Relaxed crystal structures

Na2PuF8 (I4/mmm), relaxed in r2SCAN:
{"group": "I4/mmm", "cell": {"a": 5.493, "c": 10.407}, "sites": [["Na", "4d", 0, 0.5, 0.25], ["Pu", "2a", 0, 0, 0], ["F", "16m", 0.2203, 0.2203, 0.1188]]}

PuF3 (P63/mmc), relaxed in r2SCAN:
{"group": "P6_3/mmc", "cell": {"a": 4.103, "c": 7.166}, "sites": [["Pu", "2c", "1/3", "2/3", 0.25], ["F", "2b", 0, 0, 0.25], ["F", "4f", "1/3", "2/3", 0.579]]}

CaPuF6 (Amm2), relaxed in r2SCAN:
{"group": "Amm2", "cell": {"a": 7.068, "b": 3.742, "c": 7.579}, "sites": [["Ca", "2a", 0, 0, 0], ["Pu", "2b", 0.5, 0, 0.4449], ["F", "2a", 0, 0, 0.6877], ["F", "2b", 0.5, 0, 0.7549], ["F", "4c", 0.2028, 0, 0.3861], ["F", "4c", 0.3351, 0, 0.064]]}

CaCeF6 (Amm2), no spin, relaxed in r2SCAN:
{"group": "Amm2", "cell": {"a": 6.998, "b": 3.73, "c": 7.798}, "sites": [["Ca", "2a", 0, 0, 0], ["Ce", "2b", 0.5, 0, 0.4888], ["F", "2a", 0, 0, 0.6917], ["F", "2b", 0.5, 0, 0.788], ["F", "4c", 0.2082, 0, 0.3996], ["F", "4c", 0.3286, 0, 0.0858]]}

CaPuF5 (P4/mmm), relaxed in r2SCAN:
{"group": "P4/mmm", "cell": {"a": 3.808, "c": 5.975}, "sites": [["Ca", "1a", 0, 0, 0], ["Pu", "1d", 0.5, 0.5, 0.5], ["F", "1b", 0, 0, 0.5], ["F", "4i", 0, 0.5, 0.2238]]}

Ca2PuF7 (Immm), relaxed in r2SCAN:
{"group": "Immm", "cell": {"a": 4.013, "b": 11.608, "c": 5.597}, "sites": [["Pu", "2a", 0, 0, 0], ["Ca", "4g", 0, 0.3438, 0], ["F", "2c", 0, 0, 0.5], ["F", "4j", 0.5, 0, 0.2235], ["F", "8l", 0, 0.1766, 0.2326]]}

PuF4 (Fmm2), relaxed in r2SCAN:
{"group": "Fmm2", "cell": {"a": 7.134, "b": 7.209, "c": 5.223}, "sites": [["Pu", "4a", 0, 0, 0], ["F", "8c", 0, 0.2199, 0.3086], ["F", "8d", 0.2123, 0, 0.6707]]}

PuF4 (Ccc2), relaxed in r2SCAN:
{"group": "Ccc2", "cell": {"a": 7.063, "b": 7.111, "c": 5.228}, "sites": [["Pu", "4c", 0.25, 0.25, 0], ["F", "8d", 0.0383, 0.2114, 0.3283], ["F", "8d", 0.2092, 0.4688, 0.6903]]}

Na2PuF6 (P321), relaxed in r2SCAN:
{"group": "P321", "cell": {"a": 5.909, "c": 3.684}, "sites": [["Pu", "1a", 0, 0, 0], ["Na", "2d", "1/3", "2/3", 0.5502], ["F", "3e", 0.6259, 0, 0], ["F", "3f", 0.2491, 0, 0.5]]}
